Relaxed point defects in MgO2H2 (P-3m1)

Each is one defect in a periodic cell, named by the atoms that it adds and removes. Nearby atoms may have rearranged, and its site needn't be the most stable one. Unless it was free, the lattice is the bulk crystal's, which may come from another functional.

One H vacancy (H35Mg18O36, charge -1), relaxed in r2SCAN+rVV10:
89
Lattice="-6.2683 -5.4285 -4.6116 6.2683 -5.4285 4.6116 -7.8354 2.7143 4.6116" pbc="T T T"
Mg -6.269 -5.345 -4.51
H -4.649 -6.097 -2.619
H -3.19 -7.237 -1.973
H -5.181 -4.256 -1.965
H -7.346 -4.242 -1.981
O -7.782 -4.495 -1.123
O -4.744 -4.502 -1.108
O -3.112 -7.246 -1.01
O -1.573 -4.508 -1.031
O -3.122 -1.819 -1.025
Mg -4.687 -8.149 0.003
Mg -6.264 -5.422 -0.004
Mg -3.142 -5.428 -0.025
Mg -10.97 -2.71 -0.027
Mg -7.822 -2.719 -0.007
Mg -4.71 -2.725 0.001
Mg -1.567 -2.7 0.04
Mg -1.501 -8.18 0.079
O -3.15 -9.072 1.039
O -7.841 -6.322 1.007
O -4.707 -6.321 1.025
O -1.57 -6.312 1.033
O -9.385 -3.632 1
O -3.157 -3.634 1.031
O 0.004 -3.619 1.035
O -7.815 -0.911 1.017
O -4.723 -0.911 1.001
O -12.504 -3.615 1.053
O -6.271 -3.622 1.07
O -1.602 -0.9 1.061
O -0.009 -9.043 1.202
H -2.927 -9.194 1.973
H -4.661 -6.36 1.988
H -1.336 -6.418 1.966
H 1.345 -6.409 1.988
H -7.862 -6.287 1.972
H -3.217 -3.671 1.993
H -9.405 -3.636 1.965
H -6.301 -3.622 2.035
H 0.006 -3.631 2
H -11.183 -1.097 1.995
H -7.77 -0.906 1.981
H -4.694 -0.857 1.964
H -1.609 -0.644 1.995
H 0.002 -7.795 2.633
H 3.09 -7.329 2.626
H -6.308 -7.215 2.615
H -3.053 -7.235 2.618
H -1.634 -4.6 2.608
H 1.622 -4.568 2.591
H -7.846 -4.539 2.608
H -6.21 -1.803 2.618
H -3.046 -1.832 2.603
H 0.01 -1.763 2.625
H -9.459 -1.708 2.62
H -4.652 1.001 2.589
H -4.788 -4.587 2.667
O 0.005 -7.299 3.495
O -4.699 0.906 3.549
O -6.268 -7.238 3.578
O -3.132 -7.23 3.581
O -7.83 -4.525 3.572
O -4.722 -4.537 3.628
O -1.583 -4.532 3.571
O 1.568 -4.525 3.555
O 4.706 -4.524 3.568
O -6.265 -1.798 3.581
O -3.136 -1.818 3.565
O 0.006 -1.815 3.59
O -7.834 0.931 3.625
Mg -0.002 -5.454 4.544
Mg -3.11 0.014 4.538
Mg -3.149 -5.438 4.641
Mg 3.138 -5.43 4.578
Mg -7.842 -2.715 4.588
Mg -4.712 -2.72 4.628
Mg -1.565 -2.72 4.595
Mg -6.265 0.022 4.63
Mg -6.341 -5.47 4.716
O -0.007 -3.635 5.619
O -4.674 -0.891 5.621
O -4.69 -6.362 5.678
O -6.282 -3.594 5.66
O -3.128 -3.612 5.654
H -0.015 -3.654 6.584
H -3.198 -3.623 6.617
H -4.623 -0.871 6.585
H -3.074 -1.824 7.217
H -1.604 -4.46 7.273

One interstitial Mg atom (H36Mg19O36, charge +2), loosely relaxed in r2SCAN+rVV10:
91
Lattice="-6.2683 -5.4285 -4.6116 6.2683 -5.4285 4.6116 -7.8354 2.7143 4.6116" pbc="T T T"
H -4.355 -6.537 -2.698
Mg -6.27 -5.429 -2.31
H -2.838 -7.273 -1.982
H -8.183 -4.315 -1.913
H -4.357 -4.309 -1.913
O -3.132 -7.234 -1.062
O -7.745 -4.571 -1.08
O -4.792 -4.57 -1.08
O -1.589 -4.531 -1.06
O -3.129 -1.814 -1.017
Mg -4.695 -8.132 -0.027
Mg -1.589 -8.146 0.032
Mg -3.123 -5.431 -0.007
Mg -10.946 -2.699 -0.009
Mg -7.836 -2.689 -0.003
Mg -4.702 -2.688 0.014
Mg -1.574 -2.734 -0.01
Mg -6.272 -5.432 0.318
O -1.559 -6.341 1.047
O -9.406 -3.629 1.019
O -3.14 -3.615 1.021
O -0.008 -3.618 1.043
O -7.839 -0.896 1.039
O -0.002 -9.154 1.091
O -3.135 -9.053 1.062
O -7.871 -6.347 1.061
O -4.668 -6.349 1.06
O -12.626 -3.568 1.08
O -6.274 -3.579 1.073
O -4.678 -0.896 1.062
O -1.479 -0.856 1.085
H 0.009 -8.647 1.924
H -1.919 -1.107 1.918
H -3.432 -9.011 1.981
H -7.997 -6.459 2.013
H -4.459 -6.379 2.005
H 1.615 -6.402 2.014
H -1.589 -6.238 2.006
H 0.02 -3.882 1.972
H -3.204 -3.741 1.977
H -9.247 -3.606 1.971
H -6.317 -3.424 2.028
H -7.886 -1.016 1.996
H -4.621 -0.843 2.025
H -10.753 -0.733 1.968
H -2.972 -7.313 2.593
H -6.113 -7.108 2.599
H 3.205 -7.139 2.636
H -0.004 -6.973 2.642
H -7.794 -4.64 2.645
H 1.592 -4.624 2.608
H -4.807 -4.498 2.617
H -1.602 -4.455 2.601
H -3.338 -2.008 2.647
H -9.458 -1.872 2.589
H -6.199 -1.694 2.619
H -7.796 0.717 2.583
H -4.859 0.889 2.636
H -0.016 -2.209 2.687
O -3.116 -7.254 3.547
O 0.003 -1.703 3.521
O -7.831 0.87 3.538
O -6.239 -7.22 3.551
O 0.012 -7.24 3.57
O -7.846 -4.548 3.604
O -4.69 -4.51 3.574
O -1.541 -4.511 3.562
O 1.556 -4.516 3.566
O 4.666 -4.504 3.552
O -6.264 -1.815 3.575
O -3.137 -1.806 3.57
O -4.698 0.915 3.589
Mg -6.241 -5.422 4.613
Mg -3.116 -5.435 4.574
Mg 3.128 -5.419 4.622
Mg -7.843 -2.726 4.577
Mg -4.716 -2.722 4.649
Mg -1.589 -2.713 4.611
Mg -6.273 -0.019 4.612
Mg -3.145 -0.015 4.619
Mg 0.002 -5.417 4.65
O -3.146 -3.631 5.65
O 0.011 -3.591 5.62
O -4.7 -6.338 5.655
O -6.294 -3.629 5.664
O -4.723 -0.888 5.674
H -3.038 -3.641 6.608
H -0.039 -3.499 6.579
H -4.865 -0.826 6.628
H -3.379 -1.759 7.218
Mg -1.565 -2.722 8.895

O in place of one H atom (H35Mg18O37, charge +1, atomic moments summing to 1.7 μB), loosely relaxed in r2SCAN+rVV10:
90
Lattice="-6.2683 -5.4285 -4.6116 6.2683 -5.4285 4.6116 -7.8354 2.7143 4.6116" pbc="T T T"
H -4.836 -6.265 -2.662
H -3.305 -7.147 -2.072
H -7.988 -4.698 -1.915
H -4.743 -4.448 -1.94
O -3.253 -7.178 -1.108
O -7.879 -4.557 -0.969
O -1.582 -4.555 -1.04
O -4.715 -4.491 -0.98
O -3.122 -1.799 -1.02
Mg -1.758 -8.046 -0.174
Mg -6.28 -5.415 0.025
Mg -3.189 -5.39 0.002
Mg 0 -5.444 0.008
Mg -10.959 -2.722 0.004
Mg -7.839 -2.717 -0.003
Mg -4.711 -2.696 0.047
Mg -1.573 -2.747 -0.005
Mg -9.42 -5.443 0.083
O -3.151 -9.016 1.006
O -4.714 -6.329 1.047
O -1.608 -6.338 0.997
O -12.566 -3.63 0.992
O -6.288 -3.607 1.05
O -0.008 -3.643 1.039
O -1.511 -0.883 1.01
O -7.839 -6.343 1.084
O -9.415 -3.602 1.062
O -3.128 -3.602 1.062
O -7.846 -0.914 1.064
O -4.674 -0.89 1.091
O 0.365 -9.28 1.228
O -0.635 -8.691 1.684
H -3.13 -8.934 1.969
H 1.709 -6.458 1.964
H -7.791 -6.399 2.045
H -1.664 -6.428 1.958
H -4.731 -6.205 2.004
H -0.012 -3.662 2.004
H -9.435 -3.555 2.026
H -6.314 -3.594 2.014
H -2.993 -3.577 2.018
H -7.891 -1.059 2.017
H -1.414 -0.98 1.967
H -11.042 -0.826 1.954
H -4.658 -0.925 2.056
H -7.804 0.674 2.548
H -6.235 -7.258 2.599
H -3.256 -7.183 2.611
H 3.259 -7.204 2.632
H -1.506 -4.608 2.638
H 1.511 -4.618 2.645
H -4.551 -4.358 2.552
H 0.036 -1.891 2.624
H -9.488 -1.797 2.61
H -6.247 -1.819 2.621
H -3.112 -1.756 2.646
H -4.658 0.862 2.641
H 0.093 -7.035 2.692
H -7.871 -4.618 2.664
O -4.616 -4.492 3.507
O -7.839 0.798 3.506
O -6.28 -7.236 3.566
O -3.137 -7.239 3.567
O 0.023 -7.188 3.64
O -7.853 -4.597 3.633
O -1.536 -4.529 3.599
O 1.577 -4.525 3.604
O 4.745 -4.495 3.634
O -6.272 -1.86 3.586
O -3.136 -1.789 3.61
O -0.032 -1.794 3.581
O -4.715 0.894 3.604
Mg -6.129 -5.372 4.438
Mg -7.819 2.546 4.429
Mg -3.086 -5.424 4.609
Mg 3.133 -5.428 4.641
Mg -4.681 -2.71 4.624
Mg -1.575 -2.718 4.619
Mg 1.501 -2.707 4.616
Mg -6.27 -0.058 4.611
Mg 0.013 -5.402 4.692
O -4.718 -6.318 5.603
O -6.28 -3.687 5.623
O -3.143 -3.633 5.652
O -0.016 -3.608 5.677
O -4.725 -0.928 5.684
H -3.036 -3.633 6.611
H 0.013 -3.646 6.641
H -4.827 -0.923 6.644
H -3.129 -1.754 7.277

O in place of one H atom (H35Mg18O37, charge -1), loosely relaxed in r2SCAN+rVV10:
90
Lattice="-6.2683 -5.4285 -4.6116 6.2683 -5.4285 4.6116 -7.8354 2.7143 4.6116" pbc="T T T"
H -4.811 -5.988 -2.717
O -6.244 -3.622 -2.567
H -3.381 -7.104 -2.004
H -5.14 -4.251 -1.752
H -7.362 -4.247 -1.768
O -3.175 -7.209 -1.066
O -1.583 -4.512 -1.012
O -3.141 -1.83 -0.987
O -7.848 -4.522 -0.929
O -4.671 -4.525 -0.904
Mg -1.587 -8.134 -0.178
Mg -10.979 -2.708 -0.053
Mg -4.707 -8.143 0.017
Mg -9.385 -5.415 -0.002
Mg -1.573 -2.717 0.038
Mg -6.263 -5.425 0.105
Mg -3.15 -5.414 0.051
Mg -7.837 -2.707 0.101
Mg -4.688 -2.713 0.133
O -0.015 -9.057 0.605
O -3.084 -9.049 0.976
O -1.54 -6.372 0.989
O -12.558 -3.577 0.979
O 0.007 -3.629 1.027
O -1.538 -0.858 0.985
O -7.843 -6.355 1.067
O -4.678 -6.361 1.093
O -9.447 -3.603 1.063
O -3.097 -3.615 1.128
O -7.856 -0.888 1.115
O -4.667 -0.872 1.092
O -6.261 -3.607 1.168
H -2.832 -9.144 1.906
H -1.289 -6.562 1.904
H 1.337 -6.528 1.913
H -11.305 -1.036 1.916
H -1.504 -0.591 1.915
H -7.881 -6.373 2.032
H -9.539 -3.617 2.024
H -0.001 -3.63 1.993
H -4.61 -6.39 2.056
H -6.26 -3.65 2.132
H -2.983 -3.583 2.086
H -7.876 -1.009 2.073
H -4.63 -0.787 2.052
H -6.178 -7.259 2.448
H -7.883 -4.409 2.456
H 1.565 -4.62 2.624
H -4.573 -4.477 2.599
H -6.185 -1.801 2.619
H -3.065 -1.759 2.636
H -9.57 -1.735 2.648
H -7.844 0.752 2.582
H -4.621 1.006 2.613
H 3.066 -7.339 2.665
H -3.002 -7.242 2.655
H -1.56 -4.714 2.66
H 0.009 -1.742 2.657
H 0.02 -7.768 2.853
O -6.221 -7.273 3.413
O -7.846 -4.471 3.418
O -7.839 0.862 3.542
O -3.111 -7.229 3.615
O -4.664 -4.512 3.56
O -1.569 -4.544 3.611
O 1.557 -4.519 3.585
O -6.257 -1.802 3.582
O -3.135 -1.812 3.598
O 0.009 -1.797 3.621
O -4.7 0.897 3.57
O 0.007 -7.218 3.697
Mg -6.252 -5.422 4.445
Mg 0.007 -5.439 4.644
Mg 3.134 -5.43 4.568
Mg -7.838 -2.723 4.555
Mg -4.705 -2.717 4.633
Mg -1.558 -2.716 4.611
Mg -6.274 0.004 4.615
Mg -3.135 -5.436 4.656
O -4.76 -6.344 5.608
O -6.303 -3.654 5.591
O 0.004 -3.632 5.647
O -4.709 -0.889 5.641
O -3.141 -3.624 5.654
H -3.149 -3.651 6.619
H -0.024 -3.638 6.612
H -4.732 -0.816 6.604
H -3.263 -1.865 7.055
O -3.186 -1.838 8.017
Mg -1.571 -2.738 9.042

H in place of one O atom (H37Mg18O35, charge +1), loosely relaxed in r2SCAN+rVV10:
90
Lattice="-6.2683 -5.4285 -4.6116 6.2683 -5.4285 4.6116 -7.8354 2.7143 4.6116" pbc="T T T"
H -4.89 -6.328 -2.635
H -3.28 -7.128 -2.055
H -7.933 -4.576 -1.99
H -4.609 -4.528 -1.992
O -3.228 -7.192 -1.093
O -1.574 -4.568 -1.028
O -7.858 -4.52 -1.031
O -4.7 -4.498 -1.033
O -3.111 -1.79 -1.029
Mg -1.738 -8.043 -0.136
Mg -9.397 -5.414 0.035
Mg -6.283 -5.413 -0.025
Mg -3.163 -5.405 0.015
Mg 0.003 -5.445 0.014
Mg -1.577 -2.759 -0.011
Mg -10.967 -2.715 0.038
Mg -7.838 -2.715 -0.022
Mg -4.716 -2.693 -0.003
O -3.1 -9.015 1.031
O -1.577 -6.379 1.025
O -4.718 -6.331 1.037
O -12.59 -3.605 1.02
O -6.273 -3.616 1.015
O -3.135 -3.606 1.048
O -0.007 -3.639 1.044
O -7.84 -0.913 1.047
O -1.513 -0.893 1.02
H 0.001 -9.058 1.126
O -7.828 -6.328 1.05
O -9.409 -3.601 1.054
O -4.686 -0.902 1.06
H -0.012 -9.037 1.882
H -3.105 -8.924 1.993
H -1.648 -6.444 1.986
H 1.642 -6.423 1.982
H -7.798 -6.345 2.013
H -4.764 -6.235 1.995
H -0.019 -3.707 2.007
H -9.396 -3.59 2.018
H -6.252 -3.615 1.979
H -3.027 -3.519 2.004
H -7.874 -1.062 2
H -4.706 -0.923 2.025
H -1.429 -0.941 1.981
H -11.012 -0.748 1.982
H -7.801 0.669 2.549
H -3.27 -7.176 2.624
H 0.014 -7.133 2.621
H 3.237 -7.135 2.624
H -1.561 -4.6 2.625
H 1.579 -4.567 2.637
H -4.523 -4.384 2.553
H -0.011 -1.95 2.615
H -9.485 -1.831 2.622
H -6.252 -1.834 2.622
H -3.122 -1.723 2.629
H -4.666 0.904 2.64
H -6.323 -7.228 2.683
H -7.837 -4.622 2.684
O -4.61 -4.478 3.511
O -7.835 0.792 3.507
O -3.166 -7.225 3.583
O 0.004 -7.218 3.58
O -1.54 -4.528 3.587
O 1.595 -4.521 3.601
O -6.265 -1.855 3.588
O -3.126 -1.782 3.592
O -0.016 -1.807 3.569
O -4.723 0.918 3.604
O -6.326 -7.207 3.652
O -7.836 -4.599 3.653
O 4.765 -4.494 3.657
Mg -6.103 -5.329 4.464
Mg -7.827 2.515 4.453
Mg -3.089 -5.425 4.613
Mg 0.014 -5.434 4.641
Mg -4.67 -2.691 4.621
Mg -1.568 -2.704 4.614
Mg 1.521 -2.709 4.622
Mg -6.258 -0.046 4.615
Mg 3.134 -5.428 4.658
O -4.745 -6.298 5.635
O -6.266 -3.667 5.631
O -3.132 -3.622 5.65
O -0.005 -3.617 5.663
O -4.702 -0.906 5.669
H 0.012 -3.666 6.626
H -3.03 -3.626 6.61
H -4.759 -0.879 6.632
H -3.077 -1.742 7.299
